Relaxed surfaces of Fe3InO6 (Pc)

Miller indices refer to the conventional cell with roughly a = 7.5 Å, b = 5.2 Å, c = 5.5 Å, beta = 95.0°. A slab's termination, or an adsorbate's site, needn't be the most stable one. Unless it was free, the lattice is the bulk crystal's, which may come from another functional.

A (100) slab (12 Fe, 4 In and 24 O atoms), relaxed in r2SCAN with the first 18 atoms held:
40
Lattice="5.1296 0 0 0 5.5019 0 0 0 28.0582" pbc="T T F"
O 2.106 0.144 11.162
O 3.024 2.895 11.162
Fe 1.282 2.079 11.461
Fe 3.848 4.83 11.461
O 4.838 0.847 12.18
O 0.292 3.598 12.18
Fe 3.842 2.318 12.976
Fe 1.288 5.069 12.976
O 2.082 1.564 13.331
O 3.047 4.315 13.331
O 4.701 2.513 14.727
O 0.429 5.264 14.727
Fe 1.28 1.673 15.059
Fe 3.849 4.424 15.059
O 2.829 0.388 15.799
O 2.3 3.139 15.799
In 3.839 1.933 16.788
In 1.29 4.684 16.788
O 0.337 0.625 7.307
O 4.792 3.376 7.307
Fe 1.12 2.315 7.655
Fe 4.009 5.066 7.655
O 2.807 1.064 8.154
O 2.323 3.815 8.154
In 3.788 2.595 9.2
In 1.341 5.346 9.2
O 0.652 1.997 9.639
O 4.477 4.748 9.639
O 0.638 1.25 17.187
O 4.491 4.001 17.187
O 2.95 2.147 18.67
O 2.179 4.898 18.67
Fe 1.161 1.413 19.083
Fe 3.968 4.164 19.083
O 4.816 0.226 19.828
O 0.313 2.976 19.828
Fe 3.594 1.701 20.441
Fe 1.535 4.452 20.441
O 2.082 0.722 20.886
O 3.047 3.473 20.886

A (010) slab (12 Fe, 4 In and 24 O atoms), relaxed in r2SCAN:
40
Lattice="5.5019 0 0 -0.6991 7.5572 0 0 0 24.0701" pbc="T T F"
O 1.145 4.285 7.172
O 2.899 7.359 7.48
O 4.975 1.86 7.574
In 2.559 5.397 8.08
Fe -0.181 3.602 8.17
Fe 5.398 0.138 8.272
Fe 3.143 1.474 8.352
O 4.674 5.707 8.662
O 3.23 3.334 8.954
O 1.536 0.727 9.148
O 4.289 0.744 9.903
O 0.487 3.299 9.944
O 1.93 5.704 10.095
Fe 2.4 3.681 10.689
In -0.169 5.334 10.677
Fe 0.307 1.585 10.833
Fe 2.024 7.513 10.79
O 2.249 1.912 11.518
O 0.127 7.254 11.557
O 3.813 4.404 11.757
O 1.062 4.404 12.313
O 2.877 7.254 12.513
O 5 1.912 12.552
Fe 3.058 1.585 13.237
Fe 4.775 7.513 13.28
Fe 5.151 3.681 13.381
In 2.582 5.334 13.393
O 4.681 5.704 13.975
O 3.238 3.299 14.127
O 1.538 0.744 14.167
O 4.287 0.727 14.923
O 0.479 3.335 15.116
O 1.923 5.707 15.408
Fe 0.392 1.474 15.718
Fe 2.647 0.139 15.798
Fe 2.57 3.603 15.9
In -0.192 5.398 15.99
O 2.224 1.86 16.496
O 0.148 7.359 16.59
O 3.896 4.286 16.898

A (100) slab (12 Fe, 4 In and 24 O atoms), relaxed in r2SCAN with the first 18 atoms held:
40
Lattice="5.1296 0 0 0 5.5019 0 0 0 27.8935" pbc="T T F"
Fe 1.28 1.673 11.067
Fe 3.849 4.424 11.067
O 2.829 0.388 11.807
O 2.3 3.139 11.807
In 3.839 1.933 12.796
In 1.29 4.684 12.796
O 0.658 1.264 13.166
O 4.471 4.015 13.166
O 3.024 2.195 14.727
O 2.106 4.946 14.727
Fe 1.282 1.38 15.027
Fe 3.848 4.131 15.027
O 4.838 0.148 15.746
O 0.292 2.899 15.746
Fe 3.842 1.619 16.541
Fe 1.288 4.37 16.541
O 2.082 0.865 16.896
O 3.047 3.616 16.896
O 2.088 0.235 7.169
O 3.041 2.986 7.169
Fe 1.52 2.006 7.59
Fe 3.609 4.757 7.59
O 4.826 0.754 8.128
O 0.304 3.504 8.128
Fe 3.975 2.278 8.914
Fe 1.154 5.029 8.914
O 2.143 1.631 9.38
O 2.986 4.382 9.38
O 4.714 2.513 10.708
O 0.415 5.264 10.708
O 4.707 1.806 18.256
O 0.423 4.557 18.257
Fe 1.284 0.981 18.647
Fe 3.845 3.731 18.646
O 2.285 2.453 19.437
O 2.846 5.205 19.436
In 3.932 1.279 20.292
In 1.2 4.031 20.293
O 0.662 0.505 20.651
O 4.469 3.256 20.65

A (011) slab (18 Fe, 6 In and 36 O atoms), relaxed in r2SCAN with the first 20 atoms held:
60
Lattice="7.5222 0 0 -0.5113 7.5722 0 0 0 24.1914" pbc="T T F"
O 0.571 2.777 10.927
O 5.263 3.851 10.914
O 1.856 0.222 10.979
O 4.079 6.773 10.984
Fe 3.611 0.998 11.303
Fe 7.365 0.998 11.311
In 3.331 4.82 11.28
In 7.082 4.819 11.291
O 5.613 1.303 12.105
O 3.168 2.698 12.173
O 6.717 6.697 12.187
O 1.513 5.128 12.27
Fe 1.388 2.986 12.87
Fe 5.147 2.986 12.873
Fe 1.173 6.951 12.922
Fe 4.933 6.951 12.922
O 6.914 3.709 13.173
O 4.423 5.07 13.181
O 3.47 0.077 13.277
O 0.761 1.23 13.272
O 1.195 4.134 7.069
O 4.018 3.034 7.24
O -0.037 7.101 7.276
O 5.285 0.551 7.37
In 3.025 4.904 7.527
In 6.975 5.102 7.54
Fe 3.536 1.313 7.735
Fe 7.033 1.072 7.755
O 5.034 5.336 8.327
O 2.71 6.872 8.323
O 1.647 1.527 8.355
O 6.702 2.943 8.37
Fe 1.125 3.19 9.099
Fe 4.934 3.269 9.1
Fe 4.63 7.109 9.149
Fe 0.966 7.201 9.127
O 2.875 3.959 9.45
O 0.407 5.347 9.459
O 6.912 0.306 9.584
O 4.249 1.501 9.576
O 4.578 2.517 14.639
O 1.801 3.639 14.627
O 0.616 6.452 14.666
O 5.445 7.529 14.661
Fe 3.753 0.739 15.11
Fe 0.17 0.858 15.114
In -0.251 4.537 15.067
In 3.599 4.667 15.082
O 2.053 1.134 15.894
O 7.152 2.508 16.002
O 3.158 6.5 16.006
O 5.494 4.921 16.093
Fe 5.224 2.697 16.508
Fe 1.732 2.992 16.52
Fe 1.245 6.555 16.53
Fe 5.277 6.881 16.508
O 4.93 0.936 16.915
O 3.483 3.364 16.936
O 1.011 4.747 16.9
O -0.466 7.285 16.889

A (10-1) slab (18 Fe, 6 In and 36 O atoms), relaxed in r2SCAN with the first 20 atoms held:
60
Lattice="5.1296 0 0 0 8.9542 0 0 0 27.6594" pbc="T T F"
Fe 3.848 5.964 11.813
Fe 1.28 1.67 11.863
O 2.3 0.259 12.703
O 4.701 1.499 12.75
O 2.082 3.187 12.697
O 4.838 4.542 12.709
O 2.106 5.779 12.662
O 4.471 7.596 12.713
Fe 3.842 3.082 13.524
In 1.29 7.549 13.477
Fe 1.282 4.488 14.135
Fe 3.849 0.194 14.185
O 3.047 1.711 15.019
O 0.292 3.067 15.031
O 3.024 4.304 14.984
O 0.658 6.121 15.035
O 2.829 7.738 15.025
O 0.429 0.024 15.071
Fe 1.288 1.607 15.846
In 3.839 6.074 15.798
Fe 3.863 8.948 7.68
Fe 1.268 4.599 7.759
O 4.528 1.631 8.029
O 2.288 3.147 7.967
O 2.104 8.796 8.008
O 4.646 4.522 8.108
O 2.138 6.121 8.082
O 4.783 7.479 8.14
In 1.294 1.561 8.886
Fe 3.833 6.028 8.974
Fe 3.839 3.127 9.35
Fe 1.289 7.458 9.366
O 3.032 4.629 10.338
O 0.651 0.112 10.381
O 2.869 1.745 10.354
O 0.422 3.003 10.376
O 0.304 6.023 10.378
O 2.99 7.274 10.358
In 3.842 0.075 11.177
Fe 1.287 4.556 11.213
Fe 3.844 3.016 16.429
Fe 1.281 7.672 16.486
O 2.091 0.239 17.318
O 2.127 2.884 17.334
O 2.272 6.237 17.343
O 4.809 1.613 17.366
O 4.482 4.602 17.418
O 4.698 7.506 17.373
Fe 3.844 0.13 18.3
In 1.287 4.621 18.316
Fe 1.291 1.523 18.719
Fe 3.831 6.223 18.781
O 0.315 0.134 19.576
O 2.971 1.356 19.632
O 3.019 7.708 19.594
O 0.701 3.065 19.707
In 3.839 3.138 19.749
O 0.348 6.09 19.687
O 2.883 4.873 19.756
Fe 1.268 7.613 19.921
